Relaxed structures from a DFT study of the Ti-terminated C49 TiSi2(010) / 8 O atoms per nm² / Si2-terminated C49 TiSi2(010) junction

They can include metastable forms and reference structures, such as a clean host or a free molecule. Learned potentials proposed many of the starting structures, and made any amorphous part.

The stack (O5Si67Ti36), relaxed in r2SCAN under constraints:
108
Lattice="7.9037 0 0 0.0685 7.9546 0 0 0 37" pbc="T T F"
Ti 6.33 0.795 6.5
Ti 3.182 2.386 6.5
Ti 0.034 3.977 6.5
Ti 4.79 5.568 6.5
Ti 1.642 7.159 6.5
Si 3.952 0 7.106
Si 0.804 1.591 7.106
Si 5.56 3.182 7.106
Si 2.412 4.773 7.106
Si 7.168 6.364 7.106
Si 0 0 8.683
Si 4.756 1.591 8.683
Si 1.608 3.182 8.683
Si 6.364 4.773 8.683
Si 3.216 6.364 8.683
Ti 2.378 0.795 9.289
Ti 7.134 2.386 9.289
Ti 3.986 3.977 9.289
Ti 0.838 5.568 9.289
Ti 5.594 7.159 9.289
Si 6.323 0.806 11.272
Si 0.806 1.589 11.309
Si 3.18 2.385 11.274
Si 5.559 3.183 11.304
Si 0.041 3.971 11.275
Si 2.415 4.76 11.307
Si 4.792 5.563 11.274
Si 7.175 6.377 11.293
Si 1.645 7.16 11.291
Si 4.017 7.952 11.307
Ti 4.715 1.574 13.236
Ti 0.002 0.046 13.315
Ti 1.628 3.156 13.254
Ti 6.394 4.821 13.281
Ti 3.225 6.306 13.266
Si 0.802 5.603 13.811
Si 5.556 7.134 13.891
Si 2.334 0.744 14.043
Si 7.112 2.493 14.011
Si 4.186 3.947 14.085
Si 2.384 4.754 15.31
Si 6.132 0.918 15.35
Si 3.325 2.29 15.589
Si 6.335 5.25 15.846
Si 0.623 7.647 15.848
Ti 3.989 7.593 15.892
O 7.6 6.302 16.608
O 5.046 6.027 16.745
O 2.118 7.192 16.709
O 6.434 4.021 16.956
O 0.273 0.74 17.18
Si 1.896 3.476 17.302
Si 4.884 1.505 17.428
Ti 7.362 2.488 17.844
Ti 2.287 0.979 17.876
Ti 4.531 4.048 17.854
Ti 6.244 7.387 17.878
Ti 1.271 5.777 17.97
Si 4.293 0.126 19.808
Si 3.533 2.529 19.842
Si 2.851 4.945 19.842
Si 6.688 0.946 19.941
Si 5.924 3.328 19.942
Si 0.39 4.143 19.868
Si 5.222 5.728 19.858
Si 7.571 6.51 19.931
Si 2.011 7.31 19.937
Si 1.125 1.781 19.977
Ti 0.378 0.157 21.948
Ti 5.11 1.733 21.879
Ti 1.981 3.346 21.881
Ti 6.741 4.932 21.926
Ti 3.608 6.524 21.897
Si 2.751 0.953 22.506
Si 7.499 2.545 22.512
Si 4.361 4.13 22.487
Si 1.224 5.722 22.493
Si 5.967 7.32 22.498
Si 6.7 0.951 24.09
Si 3.557 2.545 24.079
Si 0.412 4.137 24.08
Si 5.164 5.723 24.076
Si 2.019 7.314 24.084
Ti 4.325 0.156 24.681
Ti 1.181 1.749 24.68
Ti 5.932 3.338 24.68
Ti 2.79 4.928 24.677
Ti 7.544 6.52 24.682
Si 0.375 0.157 26.674
Si 2.753 0.952 26.682
Si 5.131 1.748 26.674
Si 7.509 2.543 26.682
Si 1.983 3.339 26.674
Si 4.361 4.134 26.682
Si 6.739 4.93 26.674
Si 1.213 5.725 26.682
Si 3.591 6.521 26.674
Si 5.969 7.316 26.682
Ti 6.704 0.952 28.663
Ti 3.557 2.543 28.663
Ti 0.409 4.134 28.663
Ti 5.165 5.725 28.663
Ti 2.017 7.316 28.663
Si 4.327 0.157 29.269
Si 1.179 1.748 29.269
Si 5.935 3.339 29.269
Si 2.787 4.93 29.269
Si 7.543 6.521 29.269

The stack (O5Si67Ti36), relaxed in r2SCAN under constraints:
108
Lattice="7.9037 0 0 0.0685 7.9546 0 0 0 37" pbc="T T F"
Ti 6.33 0.795 6.5
Ti 3.182 2.386 6.5
Ti 0.034 3.977 6.5
Ti 4.79 5.568 6.5
Ti 1.642 7.159 6.5
Si 3.952 0 7.106
Si 0.804 1.591 7.106
Si 5.56 3.182 7.106
Si 2.412 4.773 7.106
Si 7.168 6.364 7.106
Si 0 0 8.683
Si 4.756 1.591 8.683
Si 1.608 3.182 8.683
Si 6.364 4.773 8.683
Si 3.216 6.364 8.683
Ti 2.378 0.795 9.289
Ti 7.134 2.386 9.289
Ti 3.986 3.977 9.289
Ti 0.838 5.568 9.289
Ti 5.594 7.159 9.289
Si 6.325 0.813 11.27
Si 0.803 1.599 11.324
Si 3.18 2.384 11.282
Si 5.561 3.177 11.314
Si 0.043 3.963 11.284
Si 2.412 4.762 11.299
Si 4.793 5.555 11.269
Si 7.172 6.372 11.283
Si 1.636 7.166 11.284
Si 4.014 7.951 11.301
Ti 4.7 1.568 13.241
Ti 3.206 6.3 13.235
Ti 7.884 0.057 13.3
Ti 1.652 3.175 13.306
Ti 6.387 4.783 13.267
Si 0.801 5.633 13.734
Si 5.546 7.113 13.829
Si 2.332 0.718 13.972
Si 4.208 3.916 14.13
Si 7.256 2.582 14.379
Si 6.054 0.879 15.343
Si 2.495 4.915 15.343
Si 3.402 2.174 15.596
Si 6.234 5.194 15.76
Si 0.518 7.528 15.75
Ti 3.941 7.526 15.846
Si 1.253 3.121 16.142
O 7.533 6.175 16.491
O 2.014 7.125 16.602
O 4.998 6.013 16.671
O 6.265 3.99 16.909
O 0.107 0.552 17.148
Si 4.742 1.404 17.458
Ti 2.125 0.901 17.724
Ti 7.189 2.395 17.684
Ti 4.411 3.966 17.676
Ti 1.203 5.597 17.799
Ti 6.25 7.357 17.763
Si 4.194 0.016 19.645
Si 3.41 2.418 19.677
Si 0.299 4.022 19.702
Si 2.74 4.811 19.681
Si 5.126 5.62 19.716
Si 6.59 0.839 19.843
Si 1.013 1.676 19.831
Si 5.81 3.228 19.815
Si 7.492 6.379 19.797
Si 1.917 7.188 19.777
Ti 4.998 1.619 21.73
Ti 1.872 3.227 21.747
Ti 3.505 6.398 21.74
Ti 0.286 0.039 21.805
Ti 6.638 4.819 21.778
Si 4.256 4.014 22.344
Si 1.123 5.602 22.345
Si 5.863 7.205 22.348
Si 2.648 0.833 22.357
Si 7.392 2.429 22.369
Si 6.595 0.833 23.945
Si 3.454 2.425 23.934
Si 0.308 4.019 23.935
Si 5.059 5.607 23.929
Si 1.919 7.194 23.938
Ti 4.222 0.039 24.535
Ti 1.078 1.629 24.536
Ti 5.828 3.221 24.535
Ti 2.686 4.809 24.533
Ti 7.44 6.402 24.535
Si 0.271 0.038 26.529
Si 2.649 0.834 26.537
Si 5.027 1.629 26.529
Si 7.405 2.425 26.537
Si 1.879 3.22 26.529
Si 4.257 4.016 26.537
Si 6.635 4.811 26.529
Si 1.11 5.607 26.537
Si 3.488 6.402 26.529
Si 5.866 7.198 26.537
Ti 6.601 0.834 28.517
Ti 3.453 2.425 28.517
Ti 0.306 4.016 28.517
Ti 5.062 5.607 28.517
Ti 1.914 7.198 28.517
Si 4.223 0.038 29.123
Si 1.075 1.629 29.123
Si 5.831 3.22 29.123
Si 2.684 4.811 29.123
Si 7.439 6.402 29.123

The stack (O5Si67Ti36), relaxed in r2SCAN under constraints:
108
Lattice="7.9037 0 0 0.0685 7.9546 0 0 0 37" pbc="T T F"
Ti 6.33 0.795 6.5
Ti 3.182 2.386 6.5
Ti 0.034 3.977 6.5
Ti 4.79 5.568 6.5
Ti 1.642 7.159 6.5
Si 3.952 0 7.106
Si 0.804 1.591 7.106
Si 5.56 3.182 7.106
Si 2.412 4.773 7.106
Si 7.168 6.364 7.106
Si 0 0 8.683
Si 4.756 1.591 8.683
Si 1.608 3.182 8.683
Si 6.364 4.773 8.683
Si 3.216 6.364 8.683
Ti 2.378 0.795 9.289
Ti 7.134 2.386 9.289
Ti 3.986 3.977 9.289
Ti 0.838 5.568 9.289
Ti 5.594 7.159 9.289
Si 3.949 0.004 11.295
Si 6.316 0.803 11.277
Si 0.8 1.578 11.299
Si 3.188 2.389 11.257
Si 5.556 3.197 11.315
Si 0.043 3.97 11.286
Si 2.421 4.774 11.284
Si 4.795 5.566 11.291
Si 7.168 6.363 11.324
Si 1.642 7.161 11.279
Ti 4.693 1.618 13.237
Ti 1.677 3.166 13.216
Ti 3.22 6.345 13.201
Ti 7.947 7.946 13.336
Ti 6.39 4.796 13.383
Si 0.925 5.611 13.917
Si 2.302 0.768 13.984
Si 7.1 2.382 13.979
Si 5.524 7.107 14.005
Si 4.04 4.039 14.179
Si 0.412 3.836 15.334
Si 5.935 0.962 15.419
Si 3.13 2.368 15.618
Si 6.099 5.294 15.941
Si 0.443 7.643 15.9
Ti 3.769 7.611 15.866
O 7.284 6.425 16.741
O 1.921 7.081 16.701
O 4.71 6.006 16.759
O 0.236 0.854 17.123
O 6.144 4.1 17.115
Si 1.678 3.498 17.343
Si 4.682 1.507 17.437
Ti 7.149 2.488 17.847
Ti 2.107 0.981 17.944
Ti 4.25 4.059 17.91
Ti 0.964 5.793 18.028
Ti 5.779 7.278 18.027
Si 3.986 0.114 19.913
Si 3.235 2.523 19.908
Si 0.1 4.122 19.907
Si 2.54 4.944 19.916
Si 6.398 0.926 19.96
Si 0.838 1.749 20.024
Si 5.631 3.307 19.995
Si 4.897 5.707 19.959
Si 7.262 6.495 20.008
Si 1.703 7.306 19.99
Ti 4.82 1.724 21.938
Ti 1.677 3.331 21.937
Ti 0.073 0.145 22.006
Ti 6.438 4.906 21.985
Ti 3.296 6.503 21.974
Si 2.451 0.941 22.561
Si 7.203 2.527 22.573
Si 4.057 4.113 22.554
Si 0.916 5.707 22.552
Si 5.665 7.301 22.554
Si 6.398 0.935 24.148
Si 3.254 2.528 24.142
Si 0.11 4.12 24.142
Si 4.863 5.707 24.138
Si 1.715 7.3 24.142
Ti 4.023 0.141 24.741
Ti 0.879 1.733 24.742
Ti 5.63 3.322 24.742
Ti 2.487 4.914 24.738
Ti 7.241 6.504 24.744
Si 0.073 0.141 26.736
Si 2.451 0.937 26.743
Si 4.829 1.732 26.736
Si 7.207 2.527 26.743
Si 1.681 3.323 26.736
Si 4.059 4.118 26.743
Si 6.437 4.914 26.736
Si 0.911 5.709 26.743
Si 3.289 6.505 26.736
Si 5.667 7.3 26.743
Ti 6.403 0.937 28.724
Ti 3.255 2.527 28.724
Ti 0.107 4.118 28.724
Ti 4.863 5.709 28.724
Ti 1.715 7.3 28.724
Si 4.025 0.141 29.33
Si 0.877 1.732 29.33
Si 5.633 3.323 29.33
Si 2.485 4.914 29.33
Si 7.241 6.505 29.33

The stack (O5Si67Ti36), relaxed in r2SCAN under constraints:
108
Lattice="7.9037 0 0 0.0685 7.9546 0 0 0 37" pbc="T T F"
Ti 6.33 0.795 6.5
Ti 3.182 2.386 6.5
Ti 0.034 3.977 6.5
Ti 4.79 5.568 6.5
Ti 1.642 7.159 6.5
Si 3.952 0 7.106
Si 0.804 1.591 7.106
Si 5.56 3.182 7.106
Si 2.412 4.773 7.106
Si 7.168 6.364 7.106
Si 0 0 8.683
Si 4.756 1.591 8.683
Si 1.608 3.182 8.683
Si 6.364 4.773 8.683
Si 3.216 6.364 8.683
Ti 2.378 0.795 9.289
Ti 7.134 2.386 9.289
Ti 3.986 3.977 9.289
Ti 0.838 5.568 9.289
Ti 5.594 7.159 9.289
Si 3.952 0.004 11.314
Si 6.329 0.805 11.266
Si 0.801 1.589 11.299
Si 3.176 2.388 11.285
Si 5.561 3.187 11.314
Si 0.042 3.977 11.29
Si 2.413 4.764 11.312
Si 4.804 5.568 11.276
Si 7.178 6.374 11.274
Si 1.648 7.155 11.272
Ti 7.877 0.026 13.206
Ti 4.715 1.594 13.274
Ti 1.619 3.124 13.309
Ti 6.404 4.875 13.3
Ti 3.242 6.293 13.277
Si 0.817 5.582 13.841
Si 5.581 7.138 13.94
Si 2.376 0.619 14.015
Si 7.077 2.568 13.962
Si 4.171 3.978 14.099
Si 6.201 0.901 15.344
Si 0.674 1.42 15.392
Si 2.456 4.906 15.363
Si 3.227 2.325 15.533
Si 6.533 5.428 15.979
Ti 4.025 7.694 15.957
O 5.128 6.067 16.855
O 7.618 6.426 16.875
O 6.619 4.096 16.981
O 0.722 1.32 17.059
O 2.666 7.356 17.225
Si 5.178 1.637 17.51
Si 2.269 3.869 17.501
Ti 2.642 1.3 18.008
Ti 7.652 2.795 18.049
Ti 4.804 4.28 18.032
Ti 1.353 6.218 17.993
Ti 6.26 7.371 18.06
Si 4.471 0.378 19.994
Si 6.875 1.176 20.024
Si 3.723 2.8 20.022
Si 0.567 4.418 20.006
Si 2.984 5.219 19.976
Si 1.323 2.036 20.11
Si 6.121 3.562 20.108
Si 5.357 5.95 20.054
Si 7.723 6.784 20.102
Si 2.144 7.608 20.11
Ti 5.289 1.98 22.036
Ti 2.154 3.621 22.025
Ti 0.542 0.413 22.098
Ti 6.912 5.178 22.087
Ti 3.757 6.78 22.06
Si 7.675 2.798 22.649
Si 4.528 4.384 22.646
Si 6.132 7.568 22.648
Si 2.918 1.214 22.657
Si 1.385 5.984 22.655
Si 6.869 1.208 24.235
Si 3.724 2.802 24.235
Si 0.577 4.39 24.234
Si 5.331 5.98 24.232
Si 2.185 7.573 24.242
Ti 4.492 0.414 24.833
Ti 1.347 2.007 24.834
Ti 6.1 3.592 24.832
Ti 2.954 5.186 24.832
Ti 7.71 6.776 24.837
Si 0.542 0.414 26.828
Si 2.92 1.209 26.836
Si 5.298 2.004 26.828
Si 7.676 2.8 26.836
Si 2.15 3.595 26.828
Si 4.528 4.391 26.836
Si 6.906 5.186 26.828
Si 1.38 5.982 26.836
Si 3.758 6.777 26.828
Si 6.136 7.573 26.836
Ti 6.872 1.209 28.816
Ti 3.724 2.8 28.816
Ti 0.576 4.391 28.816
Ti 5.332 5.982 28.816
Ti 2.184 7.573 28.816
Si 4.494 0.414 29.422
Si 1.346 2.004 29.422
Si 6.102 3.595 29.422
Si 2.954 5.186 29.422
Si 7.71 6.777 29.422

The stack (O5Si67Ti36), relaxed in r2SCAN under constraints:
108
Lattice="7.9037 0 0 0.0685 7.9546 0 0 0 37" pbc="T T F"
Ti 6.33 0.795 6.5
Ti 3.182 2.386 6.5
Ti 0.034 3.977 6.5
Ti 4.79 5.568 6.5
Ti 1.642 7.159 6.5
Si 3.952 0 7.106
Si 0.804 1.591 7.106
Si 5.56 3.182 7.106
Si 2.412 4.773 7.106
Si 7.168 6.364 7.106
Si 0 0 8.683
Si 4.756 1.591 8.683
Si 1.608 3.182 8.683
Si 6.364 4.773 8.683
Si 3.216 6.364 8.683
Ti 2.378 0.795 9.289
Ti 7.134 2.386 9.289
Ti 3.986 3.977 9.289
Ti 0.838 5.568 9.289
Ti 5.594 7.159 9.289
Si 3.948 0.003 11.306
Si 6.319 0.804 11.291
Si 0.796 1.575 11.307
Si 3.189 2.387 11.265
Si 5.559 3.192 11.313
Si 0.044 3.971 11.286
Si 2.42 4.774 11.287
Si 4.794 5.566 11.292
Si 7.173 6.368 11.326
Si 1.639 7.156 11.291
Ti 1.658 3.155 13.212
Ti 3.22 6.335 13.215
Ti 4.696 1.626 13.251
Ti 6.396 4.789 13.317
Ti 7.941 7.95 13.372
Si 2.314 0.751 13.958
Si 7.124 2.435 14.04
Si 5.548 7.078 14.04
Si 0.911 5.62 14.065
Si 4.009 4.027 14.203
Si 5.983 0.939 15.411
Si 0.556 3.794 15.432
Si 2.986 2.403 15.574
Si 5.617 5.056 15.738
Ti 3.793 7.658 15.865
Si 0.514 7.707 15.986
O 4.602 5.979 16.803
O 2.022 7.174 16.755
O 7.462 6.643 16.943
O 6.123 4.134 17.046
O 0.417 1.059 17.053
Si 4.826 1.438 17.454
Si 1.79 3.573 17.478
Ti 7.226 2.567 17.784
Ti 2.238 1.072 17.962
Ti 4.303 4.051 18.003
Ti 5.848 7.115 18.028
Ti 1.019 5.865 18.057
Si 4.071 0.114 19.936
Si 6.478 0.909 19.922
Si 0.174 4.141 19.922
Si 0.913 1.764 20.04
Si 3.321 2.531 19.964
Si 5.724 3.304 20.02
Si 2.607 4.963 19.971
Si 4.964 5.693 20.016
Si 1.781 7.334 20.02
Si 7.336 6.495 20.076
Ti 0.151 0.158 22.028
Ti 4.912 1.718 21.955
Ti 1.751 3.338 21.966
Ti 6.518 4.902 22.021
Ti 3.371 6.511 22.014
Si 2.532 0.948 22.585
Si 7.284 2.528 22.603
Si 4.135 4.112 22.581
Si 0.993 5.715 22.586
Si 5.746 7.3 22.582
Si 6.478 0.936 24.177
Si 3.334 2.53 24.17
Si 0.189 4.123 24.175
Si 4.942 5.709 24.167
Si 1.794 7.306 24.171
Ti 4.103 0.144 24.769
Ti 0.957 1.737 24.77
Ti 5.71 3.324 24.77
Ti 2.566 4.917 24.767
Ti 7.319 6.507 24.771
Si 0.152 0.144 26.764
Si 2.53 0.939 26.772
Si 4.908 1.735 26.764
Si 7.286 2.53 26.772
Si 1.76 3.326 26.764
Si 4.138 4.121 26.772
Si 6.516 4.916 26.764
Si 0.99 5.712 26.772
Si 3.368 6.507 26.764
Si 5.746 7.303 26.772
Ti 6.482 0.939 28.752
Ti 3.334 2.53 28.752
Ti 0.186 4.121 28.752
Ti 4.942 5.712 28.752
Ti 1.795 7.303 28.752
Si 4.104 0.144 29.358
Si 0.956 1.735 29.358
Si 5.712 3.326 29.358
Si 2.564 4.916 29.358
Si 7.32 6.507 29.358

The stack (O5Si67Ti36), relaxed in r2SCAN under constraints:
108
Lattice="7.9037 0 0 0.0685 7.9546 0 0 0 37" pbc="T T F"
Ti 6.33 0.795 6.5
Ti 3.182 2.386 6.5
Ti 0.034 3.977 6.5
Ti 4.79 5.568 6.5
Ti 1.642 7.159 6.5
Si 3.952 0 7.106
Si 0.804 1.591 7.106
Si 5.56 3.182 7.106
Si 2.412 4.773 7.106
Si 7.168 6.364 7.106
Si 0 0 8.683
Si 4.756 1.591 8.683
Si 1.608 3.182 8.683
Si 6.364 4.773 8.683
Si 3.216 6.364 8.683
Ti 2.378 0.795 9.289
Ti 7.134 2.386 9.289
Ti 3.986 3.977 9.289
Ti 0.838 5.568 9.289
Ti 5.594 7.159 9.289
Si 6.331 0.803 11.267
Si 0.809 1.588 11.288
Si 3.19 2.387 11.287
Si 5.546 3.179 11.301
Si 7.933 3.969 11.265
Si 2.424 4.774 11.306
Si 4.781 5.564 11.282
Si 7.166 6.36 11.272
Si 1.645 7.156 11.283
Si 4.025 7.952 11.333
Ti 7.891 0.029 13.192
Ti 4.747 1.593 13.32
Ti 1.614 3.17 13.255
Ti 6.337 4.785 13.255
Ti 3.183 6.326 13.307
Si 0.743 5.591 13.824
Si 5.595 7.119 13.788
Si 7.123 2.506 13.901
Si 2.407 0.732 14.06
Si 4.154 3.959 14.264
Si 6.431 0.785 15.344
Si 2.217 4.692 15.384
Si 1.078 2.094 15.521
Si 3.761 2.213 15.868
Si 6.459 5.11 15.873
Ti 1.125 7.247 15.912
Ti 4.193 7.475 15.945
O 7.639 6.067 16.603
O 5.184 5.911 16.741
O 6.553 3.806 16.911
O 2.663 7.18 16.988
O 0.387 0.331 17.603
Si 2.056 3.684 17.574
Si 5.084 1.327 17.665
Ti 2.32 1.027 17.8
Ti 7.554 2.292 17.881
Ti 4.791 3.888 17.902
Ti 6.631 7.29 17.892
Si 4.555 0.02 19.85
Si 0.631 4.062 19.796
Si 3.031 4.874 19.763
Si 3.775 2.434 19.867
Si 5.452 5.626 19.869
Si 2.259 7.231 19.933
Si 6.924 0.834 20.043
Si 1.357 1.69 20.036
Si 6.179 3.239 19.978
Si 7.826 6.407 19.973
Ti 5.348 1.648 21.919
Ti 2.21 3.282 21.882
Ti 6.988 4.851 21.943
Ti 3.825 6.441 21.925
Ti 0.635 0.063 21.98
Si 2.988 0.873 22.526
Si 7.743 2.461 22.535
Si 4.592 4.051 22.485
Si 1.462 5.64 22.537
Si 6.204 7.234 22.499
Si 6.937 0.864 24.11
Si 3.796 2.467 24.096
Si 0.651 4.051 24.112
Si 5.395 5.644 24.084
Si 2.263 7.234 24.116
Ti 4.566 0.077 24.712
Ti 1.42 1.668 24.709
Ti 6.172 3.259 24.702
Ti 3.026 4.842 24.709
Ti 7.779 6.437 24.707
Si 0.613 0.075 26.7
Si 2.991 0.871 26.708
Si 5.369 1.666 26.7
Si 7.747 2.462 26.708
Si 2.221 3.257 26.7
Si 4.599 4.053 26.708
Si 6.977 4.848 26.7
Si 1.451 5.643 26.708
Si 3.829 6.439 26.7
Si 6.207 7.234 26.708
Ti 6.943 0.871 28.688
Ti 3.795 2.462 28.688
Ti 0.647 4.053 28.688
Ti 5.403 5.643 28.688
Ti 2.255 7.234 28.688
Si 4.565 0.075 29.294
Si 1.417 1.666 29.294
Si 6.173 3.257 29.294
Si 3.025 4.848 29.294
Si 7.781 6.439 29.294

The stack (O5Si65Ti35), relaxed in r2SCAN under constraints:
105
Lattice="7.9037 0 0 0.0685 7.9546 0 0 0 37" pbc="T T F"
Ti 6.33 0.795 6.5
Ti 3.182 2.386 6.5
Ti 0.034 3.977 6.5
Ti 4.79 5.568 6.5
Ti 1.642 7.159 6.5
Si 3.952 0 7.106
Si 0.804 1.591 7.106
Si 5.56 3.182 7.106
Si 2.412 4.773 7.106
Si 7.168 6.364 7.106
Si 0 0 8.683
Si 4.756 1.591 8.683
Si 1.608 3.182 8.683
Si 6.364 4.773 8.683
Si 3.216 6.364 8.683
Ti 2.378 0.795 9.289
Ti 7.134 2.386 9.289
Ti 3.986 3.977 9.289
Ti 0.838 5.568 9.289
Ti 5.594 7.159 9.289
Si 6.329 0.793 11.285
Si 0.806 1.607 11.335
Si 3.173 2.388 11.301
Si 5.563 3.173 11.323
Si 0.043 3.976 11.292
Si 2.409 4.765 11.325
Si 4.797 5.564 11.295
Si 7.175 6.374 11.325
Si 1.639 7.159 11.306
Si 4.021 7.947 11.311
Ti 6.389 4.778 13.242
Ti 7.877 0.041 13.271
Ti 4.737 1.552 13.252
Ti 1.571 3.186 13.283
Ti 3.249 6.328 13.303
Si 2.396 0.773 13.967
Si 4.037 3.886 13.974
Si 0.821 5.679 14.063
Si 7.024 2.448 14.161
Si 5.658 7.181 14.168
Si 0.689 1.391 15.561
Si 5.909 4.424 15.683
Si 3.395 6.159 15.747
Si 4.909 2.214 15.756
Si 7.525 7.232 15.797
O 2.364 5.158 16.644
O 4.821 5.438 16.614
O 3.523 7.502 16.741
O 3.531 2.255 16.809
O 7.172 4.359 16.787
Ti 7.046 2.527 17.539
Ti 2.346 0.971 17.625
Ti 0.67 5.401 17.626
Ti 5.299 7.295 17.608
Ti 3.611 3.993 17.686
Si 6.16 0.87 19.52
Si 0.635 1.656 19.548
Si 6.976 6.413 19.543
Si 1.464 7.219 19.529
Si 5.384 3.259 19.556
Si 3.791 0.102 19.686
Si 2.978 2.462 19.726
Si 7.77 4.008 19.691
Si 2.204 4.818 19.715
Si 4.597 5.649 19.651
Ti 7.731 0.052 21.58
Ti 4.597 1.665 21.636
Ti 6.172 4.833 21.629
Ti 3.03 6.439 21.647
Ti 1.417 3.237 21.672
Si 2.197 0.862 22.22
Si 6.959 2.444 22.211
Si 3.802 4.042 22.227
Si 0.648 5.632 22.217
Si 5.421 7.224 22.204
Si 6.154 0.855 23.794
Si 3.001 2.449 23.812
Si 7.753 4.04 23.805
Si 4.612 5.636 23.798
Si 1.459 7.223 23.797
Ti 3.773 0.064 24.403
Ti 0.622 1.652 24.405
Ti 5.38 3.243 24.404
Ti 2.231 4.838 24.407
Ti 6.986 6.428 24.403
Si 7.723 0.063 26.397
Si 2.197 0.859 26.405
Si 4.575 1.654 26.397
Si 6.953 2.45 26.405
Si 1.427 3.245 26.397
Si 3.805 4.041 26.405
Si 6.183 4.836 26.397
Si 0.658 5.631 26.405
Si 3.036 6.427 26.397
Si 5.413 7.222 26.405
Ti 6.149 0.859 28.385
Ti 3.001 2.45 28.385
Ti 7.757 4.041 28.385
Ti 4.609 5.631 28.385
Ti 1.462 7.222 28.385
Si 3.771 0.063 28.991
Si 0.623 1.654 28.991
Si 5.379 3.245 28.991
Si 2.231 4.836 28.991
Si 6.987 6.427 28.991

The stack (O5Si65Ti35), relaxed in r2SCAN under constraints:
105
Lattice="7.9037 0 0 0.0685 7.9546 0 0 0 37" pbc="T T F"
Ti 6.33 0.795 6.5
Ti 3.182 2.386 6.5
Ti 0.034 3.977 6.5
Ti 4.79 5.568 6.5
Ti 1.642 7.159 6.5
Si 3.952 0 7.106
Si 0.804 1.591 7.106
Si 5.56 3.182 7.106
Si 2.412 4.773 7.106
Si 7.168 6.364 7.106
Si 0 0 8.683
Si 4.756 1.591 8.683
Si 1.608 3.182 8.683
Si 6.364 4.773 8.683
Si 3.216 6.364 8.683
Ti 2.378 0.795 9.289
Ti 7.134 2.386 9.289
Ti 3.986 3.977 9.289
Ti 0.838 5.568 9.289
Ti 5.594 7.159 9.289
Si 3.951 0.009 11.333
Si 6.322 0.774 11.294
Si 0.814 1.59 11.346
Si 3.174 2.382 11.279
Si 5.567 3.168 11.289
Si 0.05 3.964 11.285
Si 2.407 4.78 11.307
Si 4.787 5.572 11.305
Si 7.163 6.369 11.339
Si 1.63 7.167 11.312
Ti 4.746 1.585 13.24
Ti 1.607 3.185 13.27
Ti 6.401 4.695 13.254
Ti 3.179 6.37 13.298
Ti 7.934 7.945 13.296
Si 3.994 4.021 13.528
Si 7.138 2.351 13.887
Si 0.821 5.667 14.131
Si 2.559 0.851 14.461
Si 5.544 7.348 14.557
Si 0.545 1.313 15.61
Si 5.919 4.119 15.594
Si 3.25 5.706 15.668
Si 7.608 7.045 15.855
Si 4.46 1.13 15.988
O 5.123 2.688 16.35
O 2.341 4.488 16.457
O 4.761 5.061 16.456
O 7.136 4.029 16.737
O 3.188 6.821 16.894
Ti 5.194 6.988 17.435
Ti 2.281 0.523 17.487
Ti 0.682 5.077 17.516
Ti 6.959 2.237 17.588
Ti 3.683 3.672 17.654
Si 6.109 0.512 19.442
Si 6.92 6.063 19.417
Si 0.595 1.295 19.485
Si 2.955 2.084 19.532
Si 1.405 6.859 19.464
Si 5.346 2.899 19.586
Si 7.743 3.672 19.607
Si 2.181 4.46 19.625
Si 4.542 5.283 19.553
Si 3.815 7.705 19.573
Ti 4.537 1.295 21.55
Ti 7.747 7.642 21.486
Ti 1.383 2.872 21.571
Ti 6.133 4.487 21.553
Ti 2.986 6.075 21.556
Si 2.148 0.496 22.121
Si 6.913 2.083 22.118
Si 3.76 3.68 22.134
Si 0.609 5.269 22.126
Si 5.37 6.864 22.114
Si 6.107 0.493 23.7
Si 2.954 2.085 23.715
Si 7.71 3.676 23.712
Si 4.565 5.273 23.709
Si 1.413 6.861 23.704
Ti 0.576 1.289 24.313
Ti 5.334 2.88 24.313
Ti 2.185 4.475 24.317
Ti 6.941 6.065 24.31
Ti 3.794 7.655 24.311
Si 2.151 0.495 26.313
Si 4.529 1.291 26.305
Si 6.907 2.086 26.313
Si 1.381 2.882 26.305
Si 3.759 3.677 26.313
Si 6.137 4.472 26.305
Si 0.611 5.268 26.313
Si 2.989 6.063 26.305
Si 5.367 6.859 26.313
Si 7.745 7.654 26.305
Ti 6.103 0.495 28.293
Ti 2.955 2.086 28.293
Ti 7.711 3.677 28.293
Ti 4.563 5.268 28.293
Ti 1.415 6.859 28.293
Si 0.577 1.291 28.899
Si 5.333 2.882 28.899
Si 2.185 4.472 28.899
Si 6.941 6.063 28.899
Si 3.793 7.654 28.899
